Crystal record: LiGeP (P63mc)

This crystal was modelled from NaGeP (P63mc; itself a constructed crystal) by replacing Na by Li.

We optimised the atoms and lattice with plane-wave r2SCAN in VASP, keeping the symmetry. We then ran G0W0@HSE06 (VASP) on the result. For comparison we relaxed it with PBEsol (VASP).

Computing times, on virtual CPUs of a shared Intel Xeon server
Method | k-points | One run
r2SCAN (VASP) | 12×12×3 | not given
r2SCAN (GPAW) | 12×12×3 | 79 s on 2 CPUs
PBEsol (VASP) | 12×12×3 | not given
HSE06 (VASP) | 7×7×2 | not given
G0W0@HSE06 (VASP) | 5×5×2 | not given
evGW0@r2SCAN (VASP) | 5×5×2 | not given
RPA@r2SCAN (VASP) | n/a | not given
One run is the wall time to compute the 6-atom cell from scratch, at fixed geometry with those k-points, plus any analysis of its bands, orbitals and charges, which differs between methods. The RPA's time for a cell covers about twenty starts of its program, on the primitive cell and several k-meshes, which count as one run.

The G0W0@HSE06 gap is rough, as its basis and k-mesh aren't fully converged. The formation energy's elemental references include orthorhombic P.

data_LiGeP
_symmetry_space_group_name_H-M 'P63mc'
_symmetry_Int_Tables_number 186
_cell_length_a 3.579
_cell_length_b 3.579
_cell_length_c 10.098
_cell_angle_alpha 90
_cell_angle_beta 90
_cell_angle_gamma 120
loop_
_atom_site_label
_atom_site_fract_x
_atom_site_fract_y
_atom_site_fract_z
Li1 0.6667 0.3333 0.5
P1 0.3333 0.6667 0.3213
Ge1 0 0 0.203

Li has 3 Ge at 2.91 and 4 P at 2.74 to 3.24 Å.

Property | r2SCAN | G0W0@HSE06 | PBEsol
Band gap (eV) | 0.54 | 1.04 | 0.20
Formation energy (eV/atom) | −0.362 | n/a | −0.319
Volume per atom (Å³) | 18.67 | n/a | 18.30
Harmonic-mean electron mass (m_e) | 0.315 | n/a | n/a
Harmonic-mean hole mass (m_e) | 0.48 | n/a | n/a

In r2SCAN the gap is indirect; the valence edge is mainly P p and Ge p. The self-consistent evGW0@r2SCAN in the program VASP gives a band gap of 0.99 eV.

At 0 K, the machine-learned potential PET-MAD-S 1.6 finds no imaginary vibration in a supercell of 24 atoms. The RPA's numerical error is about 5 meV per atom in a crystal with a clear gap and 15 in one without, or at times three times that, so it doesn't resolve smaller differences. In RPA@r2SCAN (VASP), at the r2SCAN geometry, this crystal's formation energy from the elements is −0.343 eV/atom.